Relaxed structures: amorphous SiO2/HfO2 with an oxide layer of 50% P and 50% Sr

Each slab has the added oxide between SiO2 below and HfO2 above. Learned potentials melted, quenched and relaxed it. DFT then relaxed only its middle, for up to 12 steps.

A slab (Hf24O110P4Si24Sr4), relaxed in r2SCAN:
166
Lattice="10.5 0 0 0 10.5 0 0 0 30" pbc="T T F"
O 9.98 6.447 5.358
O 8.835 9.25 5.379
O 1.002 4.284 5.704
O 8.344 1.584 5.786
Si 9.176 7.733 5.997
O 3.7 4.014 6.122
O 8.813 4.104 6.1
O 4.013 0.08 6.16
O 2.123 1.965 6.225
Si 10.143 5.045 6.199
O 7.734 7.048 6.189
O 5.351 8.254 6.153
Si 8.335 0.041 6.308
O 6.27 3.27 6.37
Si 2.203 3.553 6.53
Si 7.845 2.907 6.621
O 1.362 9.98 6.584
O 6.756 10.362 6.647
O 5.545 5.747 6.74
Si 2.582 0.539 6.812
Si 5.262 9.753 6.776
Si 5.084 4.227 6.938
Si 6.294 7.138 6.87
O 10.095 8.07 7.293
O 9.394 0.018 7.563
Si 0.196 9.522 7.649
O 10.331 5.324 7.801
O 1.98 3.914 8.118
O 7.871 2.614 8.236
O 2.798 0.661 8.412
O 6.611 7.559 8.417
O 4.989 9.603 8.363
O 4.756 4.007 8.508
Si 0.583 4.335 8.848
O 10.26 2.956 9.02
O 0.914 9.46 9.098
Si 5.795 8.585 9.336
Si 8.606 3.184 9.536
O 7.375 4.348 9.682
Si 2.079 10.409 9.703
Si 5.763 3.95 9.808
O 0.854 5.185 10.203
O 4.776 7.664 10.183
O 5.452 2.465 10.437
O 6.706 9.465 10.363
O 3.152 9.566 10.546
O 1.339 0.78 10.847
O 5.31 4.978 10.986
O 8.656 2.751 11.099
Si 3.948 8.431 11.339
O 1.53 3.159 11.546
Si 0.979 4.648 11.739
Si 5.016 1.938 11.922
Si 6.424 9.78 11.931
O 3.49 1.425 12.108
Si 1.876 1.695 12.069
O 3.017 7.503 12.208
O 6.149 0.827 12.272
O 9.955 4.719 12.321
O 5.061 9.029 12.362
Si 8.73 3.652 12.487
Si 5.673 4.648 12.526
O 2.079 5.277 12.721
O 7.308 4.457 12.8
O 7.729 9.206 12.754
O 5.129 3.179 12.948
Si 3.168 6.336 13.319
O 4.739 5.677 13.389
O 1.124 1.532 13.513
O 9.18 2.615 13.64
O 7.378 7.015 14.032
P 7.741 8.439 14.125
Si 0.048 2.289 14.524
O 2.783 6.753 14.777
O 6.5 9.251 14.806
O 9.01 8.791 14.886
O 0.586 3.73 15.15
O 3.451 0.575 15.554
Sr 6.623 5.262 15.808
O 10.169 1.571 15.923
O 4.633 2.862 15.922
Sr 2.81 4.573 16.026
O 5.914 0.72 16.219
P 4.43 1.427 16.256
Sr 2.689 8.683 16.307
P 6.185 9.621 16.291
O 8.145 3.516 16.528
O 4.565 5.953 16.846
O 5 8.937 16.816
Hf 9.949 3.556 16.917
O 8.181 6.861 16.931
O 0.648 7.409 16.943
Hf 9.449 8.383 16.922
O 7.471 9.528 17.075
O 4.101 1.336 17.828
Sr 7.92 1.234 17.915
O 9.946 10.092 18.223
O 1.897 2.713 18.32
O 9.853 5.064 18.365
O 2.496 5.204 18.433
O 6.44 4.993 18.514
O 9.776 2.429 18.612
O 2.327 10.214 18.561
Hf 4.439 6.239 18.696
O 2.789 7.624 18.677
O 6.146 7.522 18.844
Hf 0.884 1.026 18.945
Hf 7.877 6.416 18.904
Hf 0.951 6.505 18.867
O 9.564 7.66 18.918
O 5.968 2.145 19.132
P 4.68 1.349 19.261
O 4.871 10.403 19.702
Hf 2.45 3.785 19.949
O 7.791 10.165 19.971
O 4.422 4.646 20.116
Hf 2.569 9.007 20.141
Hf 9.702 3.768 20.207
Hf 6.424 3.907 20.21
Hf 9.541 9.22 20.215
O 3.801 2.027 20.309
Hf 6.234 8.903 20.266
O 0.871 5.018 20.396
O 8.092 5.07 20.439
O 0.984 7.735 20.564
O 0.759 10.288 20.563
O 0.867 2.427 20.658
O 7.963 2.579 20.674
O 7.877 7.708 20.718
O 4.36 7.916 20.7
O 2.624 3.629 22.31
O 6.128 3.633 22.312
O 9.625 3.63 22.306
O 2.639 8.883 22.317
O 6.134 8.884 22.322
O 9.63 8.88 22.319
O 2.63 1.107 22.507
O 6.13 1.11 22.514
O 9.63 1.106 22.501
O 2.63 6.359 22.505
O 6.13 6.36 22.512
O 9.63 6.359 22.505
Hf 0.879 2.224 22.791
Hf 4.379 2.225 22.798
Hf 7.881 2.225 22.795
Hf 0.881 7.475 22.8
Hf 4.381 7.476 22.804
Hf 7.881 7.478 22.805
Hf 2.626 4.889 23.891
Hf 6.128 4.89 23.896
Hf 9.628 4.888 23.89
Hf 2.631 10.141 23.899
Hf 6.131 10.142 23.903
Hf 9.632 10.143 23.897
O 0.878 0.792 24.323
O 4.378 0.792 24.327
O 7.885 0.793 24.324
O 0.877 3.599 24.26
O 4.377 3.599 24.265
O 7.879 3.601 24.264
O 0.879 6.039 24.32
O 4.376 6.039 24.327
O 7.881 6.04 24.325
O 0.883 8.85 24.269
O 4.382 8.852 24.273
O 7.882 8.851 24.277

A slab (Hf24O110P4Si24Sr4), relaxed in r2SCAN:
166
Lattice="10.5 0 0 0 10.5 0 0 0 30" pbc="T T F"
O 6.786 10.088 5.403
O 1.712 0.873 5.532
O 9.535 0.22 5.608
O 4.285 0.281 5.596
O 4.627 8.132 5.662
O 4.343 5.45 5.91
O 7.779 2.079 5.963
O 3.583 2.873 5.955
O 2.183 6.984 5.978
Si 5.308 9.598 6.014
Si 8.001 0.454 6.141
Si 3.167 1.306 6.164
Si 0.483 0.132 6.343
O 9.868 6.897 6.287
Si 3.774 6.914 6.374
O 8.024 4.979 6.554
O 0.832 9.074 6.616
Si 4.42 4.039 6.738
Si 0.841 7.464 6.766
Si 7.532 3.424 6.886
O 5.934 3.531 6.945
Si 8.569 6.41 7.177
O 7.524 7.674 7.419
O 5.565 9.463 7.611
O 7.997 10.326 7.67
O 0.487 0.898 7.79
O 3.092 1.121 7.769
O 3.866 6.94 8.019
O 8.294 2.97 8.238
Si 7.041 9.083 8.172
O 3.903 4.361 8.252
O 1.005 6.893 8.29
Si 1.804 0.98 8.735
O 9.058 6.115 8.687
Si 3.947 5.738 9.125
Si 10.379 6.697 9.412
O 2.219 10.137 9.571
Si 7.924 2.304 9.737
O 6.567 1.334 9.83
O 6.955 9.148 9.762
O 1.599 2.12 9.88
O 5.324 5.961 9.941
O 10.325 8.158 10.138
O 2.783 5.693 10.237
O 9.063 1.324 10.418
O 0.171 5.604 10.537
Si 6.285 10.381 10.616
O 7.835 3.548 10.775
O 4.67 10.113 10.783
Si 3.034 10.031 10.977
Si 2.061 2.221 11.45
Si 5.554 6.401 11.509
O 3.115 3.429 11.573
Si 0.412 8.624 11.585
Si 2.981 5.022 11.713
O 2.067 8.841 11.694
Si 8.876 0.571 11.86
O 2.757 0.837 11.882
O 7.035 5.77 11.854
O 5.59 7.898 11.945
O 7.33 10.459 11.921
O 10.016 9.904 11.996
Si 7.878 4.422 12.133
Si 0.15 5.767 12.138
O 4.317 5.65 12.351
O 0.87 2.478 12.497
O 9.386 4.89 12.611
O 1.666 5.398 12.603
O 0.021 7.356 12.57
O 9.107 1.536 13.144
O 7.213 3.541 13.331
Sr 7.2 7.942 13.687
Si 0.021 2.027 13.811
O 7.158 5.684 14.532
O 0.663 0.772 14.586
Sr 2.667 7.362 14.584
P 6.671 4.213 14.684
O 10.46 3.288 14.819
O 5.205 3.973 14.773
O 5.226 7.851 15.066
O 1.773 5.036 15.262
O 1.094 8.961 15.317
P 0.537 4.378 15.835
P 0.499 10.247 15.816
O 7.482 3.784 15.922
O 9.909 5.388 15.986
O 8.103 7.691 16.049
O 9.501 10.149 16.142
P 5.127 7.425 16.547
O 6.726 0.544 16.599
Hf 8.002 5.796 16.581
Sr 3.771 4.482 16.735
O 3.658 7.07 16.781
O 5.921 6.108 16.859
O 1.257 0.395 16.965
Hf 7.722 9.412 17.008
O 0.872 3.67 17.143
O 5.72 8.534 17.444
O 5.529 3.476 18.011
Hf 6.321 1.7 18.121
O 8.157 5.592 18.612
O 2.723 2.293 18.826
O 2.818 5.221 18.857
O 2.683 9.151 18.858
O 7.906 9.429 18.887
Hf 1.658 0.403 19.012
O 7.814 2.565 18.985
O 0.383 5.951 19.004
Hf 1.274 3.888 19.227
Hf 6.526 4.568 19.437
O 0.217 9.483 19.419
O 0.204 1.855 19.481
Hf 1.388 7.687 19.507
O 5.219 0.927 19.57
O 5.456 6.242 19.747
Sr 4.888 8.891 19.977
Hf 3.866 2.155 20.505
Hf 9.092 2.355 20.516
Hf 3.816 5.504 20.543
Hf 9.337 5.87 20.451
Hf 9.036 9.14 20.542
O 10.31 4.07 20.609
O 5.089 3.817 20.665
O 2.589 0.618 20.916
O 2.765 7.278 20.895
O 10.449 7.54 20.907
O 8.295 0.508 21.018
O 2.515 3.844 20.99
O 7.849 4.176 20.97
O 7.928 7.464 20.952
O 3.871 2.229 22.643
O 9.122 2.225 22.639
O 3.872 5.728 22.642
O 9.12 5.724 22.64
O 3.871 9.226 22.642
O 9.12 9.223 22.64
O 1.343 2.225 22.838
O 6.593 2.224 22.837
O 1.343 5.727 22.837
O 6.592 5.724 22.835
O 1.343 9.227 22.837
O 6.592 9.225 22.835
Hf 2.455 0.476 23.126
Hf 7.705 0.475 23.122
Hf 2.456 3.978 23.126
Hf 7.706 3.975 23.122
Hf 2.457 7.477 23.125
Hf 7.705 7.475 23.122
Hf 5.12 2.225 24.227
Hf 10.368 2.224 24.226
Hf 5.119 5.724 24.226
Hf 10.368 5.724 24.225
Hf 5.119 9.224 24.227
Hf 10.369 9.224 24.226
O 1.014 0.474 24.65
O 3.822 0.478 24.6
O 6.264 0.474 24.648
O 9.071 0.477 24.597
O 1.012 3.975 24.648
O 3.822 3.981 24.602
O 6.264 3.974 24.648
O 9.072 3.976 24.598
O 1.014 7.475 24.65
O 3.822 7.477 24.601
O 6.265 7.474 24.646
O 9.071 7.475 24.598

A slab (Hf24O110P4Si24Sr4), relaxed in r2SCAN:
166
Lattice="10.5 0 0 0 10.5 0 0 0 30" pbc="T T F"
O 10.209 9.089 5.444
O 7.659 10.104 5.434
O 9.969 1.146 5.531
O 5.818 1.536 5.549
O 5.078 9.391 5.509
O 4.571 6.675 5.625
O 2.568 8.235 5.644
O 1.618 2.688 5.794
Si 6.171 0 6.01
O 4.926 4.071 5.995
O 2.42 5.132 6.035
Si 9.177 10.267 5.964
Si 4.148 8.184 6.098
O 7.561 3.459 6.183
Si 1.2 8.951 6.158
O 1.77 10.483 6.17
Si 0.911 1.338 6.3
Si 6.017 2.934 6.388
Si 4.015 5.354 6.413
Si 1.333 4.062 6.629
O 10.188 4.301 6.636
Si 8.727 3.839 7.273
O 0.701 8.116 7.462
O 6.209 0.022 7.64
O 9.097 10.41 7.604
O 4.386 8.223 7.721
O 0.667 1.459 7.9
O 5.759 2.565 7.959
O 4.184 5.686 8.022
O 8.077 5.046 8.134
O 8.884 2.545 8.246
O 1.819 3.884 8.15
Si 9.695 1.157 8.49
Si 5.887 1.155 8.75
Si 4.749 7.035 8.781
O 6.361 6.863 8.991
Si 0.97 7.788 8.997
O 1.375 6.226 9.213
Si 7.351 5.646 9.433
O 2.169 8.803 9.387
Si 1.733 4.677 9.531
O 4.551 0.753 9.563
O 7.038 1.327 9.901
O 9.843 0.749 10.025
O 10.277 8.143 10.041
O 6.406 4.598 10.252
O 4.101 7.398 10.253
O 0.587 3.922 10.4
O 3.085 4.49 10.397
O 8.569 6.004 10.439
Si 2.934 8.441 10.764
Si 4.24 0.677 11.17
O 3.464 9.796 11.431
Si 6.987 1.373 11.53
O 3.5 2.078 11.51
Si 9.842 0.695 11.633
Si 0.137 8.238 11.637
Si 3.387 3.67 11.77
O 1.745 7.837 11.751
Si 6.329 4.362 11.855
O 5.649 0.596 11.973
Si 0.473 3.588 11.983
Si 8.851 5.838 12.033
O 8.302 0.683 12.143
O 10.494 9.791 12.136
O 0.085 2.027 12.195
O 6.933 2.877 12.156
O 4.765 4.366 12.313
O 9.607 7.242 12.428
O 9.854 4.638 12.486
O 7.347 5.42 12.603
O 1.982 3.838 12.673
O 3.474 0.332 14.067
O 4.421 2.683 14.448
P 4.308 1.226 14.945
O 9.3 3.27 15.002
O 5.742 0.736 15.212
O 5.907 6.7 15.237
O 0.658 7.45 15.288
Sr 6.885 2.889 15.357
O 0.735 1.682 15.49
Sr 2.394 3.567 15.472
Sr 1.861 9.755 15.6
P 9.903 2.257 15.932
Sr 6.241 9.029 15.988
O 8.819 1.184 16.262
O 3.536 1.36 16.326
P 10.166 7.103 16.343
O 9.712 5.631 16.426
O 8.957 8.086 16.41
O 3.792 8.545 16.358
O 4.328 5.07 16.464
P 5.665 5.891 16.46
O 6.83 4.929 16.79
O 10.124 2.904 17.404
O 5.494 6.806 17.757
O 0.275 7.357 17.805
O 2.391 3.232 18.096
Hf 8.753 4.751 18.08
O 4.993 10.181 18.121
O 4.933 3.028 18.199
O 7.705 2.951 18.163
Hf 3.731 8.438 18.249
O 7.642 10.023 18.173
O 2.411 10.11 18.184
O 10.215 10.136 18.187
O 2.758 6.544 18.336
Hf 8.897 1.224 18.412
Hf 3.78 1.315 18.435
Hf 3.746 4.752 18.516
O 8.106 6.628 18.47
Hf 9.031 8.48 18.549
O 10.464 4.886 19.269
Hf 1.194 6.692 19.645
Hf 6.333 3.066 19.696
Hf 1.091 3.171 19.654
Hf 6.487 6.632 19.71
Hf 1.086 10.129 19.696
Hf 6.27 10.077 19.722
O 10.402 1.55 19.772
O 5.221 4.964 19.833
O 5.221 8.26 19.782
O 5.167 1.327 20
O 10.425 8.333 20.034
O 7.698 1.299 20.125
O 2.441 1.408 20.083
O 7.727 4.741 20.069
O 2.425 8.398 20.113
O 2.409 4.817 20.18
O 7.704 8.419 20.192
O 1.301 3.107 21.801
O 6.552 3.11 21.805
O 1.306 6.61 21.804
O 6.555 6.608 21.805
O 1.304 10.112 21.804
O 6.554 10.111 21.806
O 3.829 3.109 22.003
O 9.08 3.108 22.001
O 3.833 6.607 22.002
O 9.082 6.609 21.999
O 3.832 10.109 22.002
O 9.081 10.109 22.008
Hf 2.719 1.358 22.287
Hf 7.969 1.358 22.291
Hf 2.719 4.859 22.288
Hf 7.968 4.858 22.288
Hf 2.721 8.358 22.288
Hf 7.97 8.358 22.29
Hf 0.056 3.107 23.389
Hf 5.304 3.108 23.392
Hf 0.055 6.607 23.389
Hf 5.307 6.607 23.391
Hf 0.059 10.107 23.392
Hf 5.306 10.109 23.391
O 1.354 1.359 23.761
O 4.161 1.359 23.814
O 6.602 1.36 23.763
O 9.413 1.36 23.816
O 1.351 4.858 23.759
O 4.16 4.859 23.817
O 6.602 4.857 23.762
O 9.411 4.858 23.812
O 1.353 8.36 23.76
O 4.162 8.359 23.813
O 6.603 8.357 23.762
O 9.412 8.356 23.816

A slab (Hf24O110P4Si24Sr4), relaxed in r2SCAN:
166
Lattice="10.5 0 0 0 10.5 0 0 0 30" pbc="T T F"
O 7.376 3.233 5.022
O 6.539 0.26 5.431
Si 7.037 1.801 5.808
O 9.09 5.178 5.923
O 6.461 5.6 5.976
Si 7.638 4.477 6.063
O 8.537 1.467 6.335
O 4.227 7.091 6.436
O 10.352 9.984 6.392
O 5.668 2.308 6.547
O 6.605 8.215 6.495
O 0.634 2.072 6.616
Si 6.073 9.755 6.647
O 10.481 7.232 6.651
Si 5.798 6.813 6.806
O 4.453 9.65 6.784
Si 9.944 0.983 6.922
O 2.06 8.692 6.917
O 3.15 3.108 7.013
O 0.946 4.693 7.024
Si 10.15 5.696 7.048
Si 0.469 8.68 7.168
Si 3.575 8.362 7.254
Si 1.544 3.213 7.353
O 7.687 3.846 7.561
Si 4.573 2.698 7.673
O 6.627 10.364 8.063
O 5.784 6.479 8.413
O 9.738 0.863 8.522
O 9.519 5.755 8.541
O 4.537 1.378 8.629
O 5.279 3.87 8.588
O 0.088 8.867 8.75
O 3.736 7.984 8.843
O 1.504 2.949 8.941
Si 6.876 3.673 8.946
Si 5.978 0.838 9.194
O 6.952 2.141 9.475
Si 5.006 7.279 9.595
Si 10.119 10.208 9.559
O 6.306 8.315 9.912
O 7.58 4.685 10.012
Si 8.901 5.67 10.034
O 8.625 9.629 10.167
O 0.728 0.503 10.412
Si 1.528 2.03 10.372
O 8.401 7.188 10.499
O 5.772 0.21 10.639
P 7.664 8.503 10.658
O 2.988 1.89 10.904
O 4.471 6.467 10.87
O 10.055 5.317 11.039
O 0.594 2.988 11.287
O 2.15 5.251 11.524
Si 0.709 4.499 11.825
Sr 4.849 2.63 11.996
O 7.22 8.973 12.042
Si 3.398 6.116 12.124
Si 5.969 10.132 12.175
O 4.633 9.31 12.477
O 2.885 7.481 12.801
O 6.295 0.853 13.088
O 4.235 5.158 13.146
O 8.444 6.41 13.191
O 0.418 4.441 13.39
Si 3.559 8.757 13.597
O 2.554 9.864 14.13
O 4.538 2.861 14.278
O 1.51 2.122 14.382
P 8.3 7.213 14.41
O 8.736 8.652 14.477
Si 1.097 3.655 14.642
Si 4.024 4.327 14.613
O 4.423 8.164 14.824
O 2.456 4.499 14.988
O 6.786 7.073 14.953
Sr 6.112 1.316 15.48
Hf 2.243 0.735 15.618
O 9.081 6.585 15.689
Si 5.759 8.109 15.716
O 0.064 3.722 15.87
O 4.841 4.883 15.882
O 6.489 9.462 16.081
O 3.987 0.748 16.326
O 1.028 9.878 16.719
O 7.641 4.511 16.782
Sr 8.807 9.183 16.827
Si 8.707 5.709 17.002
O 5.296 7.29 17.084
O 1.863 2.13 17.327
Hf 5.897 5.248 17.457
O 10.123 5.448 17.721
O 2.636 8.124 17.669
O 7.064 1.474 17.846
Hf 0.469 3.387 17.754
P 1.389 9.001 17.932
O 7.735 6.67 17.995
O 9.472 2.136 18.211
O 0.189 8.095 18.199
Sr 4.046 1.606 18.559
P 8.189 1.525 18.838
O 5.281 3.87 18.782
Hf 4.319 8.001 18.77
O 5.097 9.761 19.077
O 1.77 9.92 19.125
O 8.573 0.05 19.252
O 1.388 4.574 19.271
O 5.405 6.265 19.428
Hf 0.113 6.303 19.644
O 8.833 5.054 19.806
O 7.88 2.349 20.114
Hf 7.405 6.541 20.084
O 9.132 7.634 20.338
O 1.384 7.467 20.549
O 3.573 2.918 20.672
Hf 4.947 4.431 20.749
O 3.83 8.188 20.696
O 6.793 8.233 20.94
O 0.198 2.659 21
Hf 8.631 9.482 21.038
Hf 1.839 3.83 21.108
Hf 1.88 9.242 21.096
Hf 5.253 9.635 21.113
Hf 9.049 3.671 21.178
O 6.856 5.109 21.476
O 3.383 5.32 21.523
O 0.003 10.117 21.518
O 3.474 0.072 21.568
O 7 0.151 21.595
O 0.089 5.223 21.56
O 1.736 4.054 23.203
O 5.23 4.054 23.202
O 8.733 4.059 23.197
O 1.731 9.305 23.2
O 5.239 9.306 23.198
O 8.729 9.307 23.2
O 1.732 1.33 23.4
O 5.236 1.33 23.394
O 8.733 1.335 23.385
O 1.736 6.579 23.395
O 5.233 6.582 23.392
O 8.733 6.582 23.393
Hf 3.483 0.217 23.683
Hf 6.985 0.214 23.683
Hf 10.481 0.217 23.684
Hf 3.484 5.465 23.688
Hf 6.982 5.466 23.683
Hf 10.483 5.468 23.683
Hf 1.733 2.803 24.787
Hf 5.235 2.799 24.785
Hf 8.733 2.801 24.779
Hf 1.733 8.051 24.783
Hf 5.235 8.051 24.783
Hf 8.732 8.052 24.784
O 6.988 1.65 25.208
O 3.485 1.652 25.211
O 10.478 1.653 25.21
O 3.483 4.093 25.162
O 6.982 4.092 25.153
O 10.482 4.095 25.154
O 3.485 6.903 25.211
O 6.982 6.901 25.21
O 10.483 6.903 25.209
O 3.483 9.344 25.152
O 6.982 9.343 25.159
O 10.478 9.344 25.155

A slab (Hf24O110P4Si24Sr4), relaxed in r2SCAN:
166
Lattice="10.5 0 0 0 10.5 0 0 0 30" pbc="T T F"
O 6.931 1.698 5.3
O 6.355 4.455 5.529
O 7.755 9.486 5.524
O 8.863 3.273 5.649
O 6.727 7.056 5.799
Si 7.271 3.165 5.944
O 9.401 7.14 5.887
Si 6.895 0.259 6.101
O 0.881 2.665 6.137
O 5.298 10.439 6.104
O 4.234 6.1 6.214
Si 8.002 7.991 6.186
Si 5.842 5.8 6.345
O 1.516 6.285 6.352
O 3.029 1.208 6.721
O 3.01 3.944 6.744
Si 10.006 3.238 6.786
Si 2.876 5.554 6.937
Si 10.464 6.344 6.893
Si 2.219 2.569 7.056
O 10.113 4.796 7.232
Si 4.367 0.51 7.307
O 7.133 3.147 7.557
O 7.339 0.576 7.66
O 8.03 8.326 7.77
O 6.109 5.636 7.932
O 9.803 2.257 8.104
O 5.075 1.674 8.209
O 10.271 7.116 8.317
O 4.183 9.731 8.269
Si 6.678 1.872 8.427
O 2.779 5.827 8.537
O 1.797 2.549 8.636
Si 8.895 7.682 8.975
O 5.945 7.834 9.111
Si 0.422 1.935 9.278
Si 6.457 6.322 9.359
Si 4.875 8.939 9.496
O 8.06 6.453 9.599
O 0.828 0.458 9.79
O 0.259 5.056 9.914
Si 1.878 5.5 9.939
O 6.588 2.293 9.958
O 9.267 8.82 10.065
O 3.848 8.076 10.341
O 5.59 10.081 10.385
O 8.54 0.899 10.534
Sr 4.152 2.459 10.641
O 0.174 2.672 10.68
O 8.37 3.653 10.651
O 5.88 5.623 10.687
O 2.674 4.423 10.776
O 1.634 6.896 10.762
Si 9.911 4.08 10.881
Si 7.679 2.128 11.248
Si 9.006 9.976 11.172
Si 2.611 8.002 11.348
Si 1.233 0.329 11.426
O 2.061 9.46 11.505
Si 6.249 10.167 11.885
O 2.154 1.507 11.99
O 7.709 9.461 12.028
O 6.361 1.251 12.098
O 10.291 10.352 12.096
Si 5.866 5.217 12.29
O 4.866 4.003 12.448
O 9.977 4.471 12.514
O 8.318 2.434 12.785
O 3.172 7.537 12.811
O 5.241 9.3 12.819
O 7.355 4.941 12.931
Sr 2.463 3.831 13.086
Si 8.573 3.946 13.247
O 5.562 6.606 13.154
Si 4.648 7.899 13.347
O 8.792 3.931 14.889
O 2.868 10.163 14.937
O 4.532 8.153 14.984
O 4.364 4.606 15.317
O 2.405 2.979 15.443
P 3.97 9.483 15.674
O 5.218 10.399 15.835
O 7.698 2.043 16.232
P 3.55 3.677 16.173
P 8.534 3.331 16.309
Sr 1.412 0.948 16.463
O 7.903 7.885 16.543
Sr 5.881 6.306 16.562
O 4.41 2.567 16.912
O 9.962 3.14 16.897
O 3.499 8.958 17.012
O 7.699 4.325 17.134
Hf 6.105 1.015 17.211
O 9.977 9.395 17.259
O 3.007 4.481 17.41
P 8.487 8.878 17.483
O 7.632 10.137 17.676
O 5.077 10.491 18.606
O 1.832 2.372 18.736
O 5.17 7.567 18.724
O 5.584 4.884 18.75
O 1.895 10.235 18.751
O 5.799 2.34 18.898
O 1.975 7.684 18.929
O 8.834 8.134 18.881
O 8.756 2.312 18.992
Hf 0.057 3.471 18.991
Hf 3.948 3.64 19.001
Hf 0.377 8.902 19.099
Hf 3.737 8.979 19.067
Hf 7.313 3.86 19.313
O 9.106 4.967 19.338
O 1.148 4.934 19.65
Hf 1.923 1.105 20.335
O 3.696 5.188 20.341
Hf 5.399 6.437 20.337
O 10.469 10.413 20.368
Hf 5.426 0.97 20.45
Hf 8.746 1.058 20.531
Hf 2.046 6.396 20.464
Hf 8.66 6.647 20.455
O 7.134 10.492 20.521
O 3.662 2.452 20.715
O 7.099 5.289 20.716
O 3.623 10.401 20.65
O 0.165 2.482 20.833
O 0.106 7.556 20.789
O 3.71 7.738 20.889
O 7.065 7.731 20.925
O 7.161 2.56 20.971
O 1.88 1.343 22.544
O 5.382 1.344 22.543
O 8.878 1.337 22.541
O 1.874 6.592 22.542
O 5.38 6.594 22.539
O 8.883 6.587 22.54
O 1.88 3.868 22.732
O 5.38 3.87 22.73
O 8.88 3.863 22.736
O 1.88 9.118 22.733
O 5.38 9.12 22.731
O 8.881 9.115 22.733
Hf 0.13 2.75 23.024
Hf 3.63 2.753 23.025
Hf 7.129 2.75 23.026
Hf 0.129 7.998 23.026
Hf 3.628 8.004 23.022
Hf 7.129 8.002 23.02
Hf 1.88 0.085 24.125
Hf 5.381 0.086 24.124
Hf 8.88 0.084 24.124
Hf 1.879 5.336 24.124
Hf 5.38 5.337 24.121
Hf 8.88 5.335 24.124
O 0.128 1.375 24.496
O 3.63 1.378 24.495
O 7.13 1.377 24.5
O 0.127 6.626 24.5
O 3.628 6.628 24.492
O 7.129 6.629 24.492
O 7.129 9.436 24.547
O 0.131 4.185 24.55
O 3.63 4.187 24.55
O 7.127 4.188 24.55
O 0.13 9.434 24.552
O 3.631 9.436 24.552
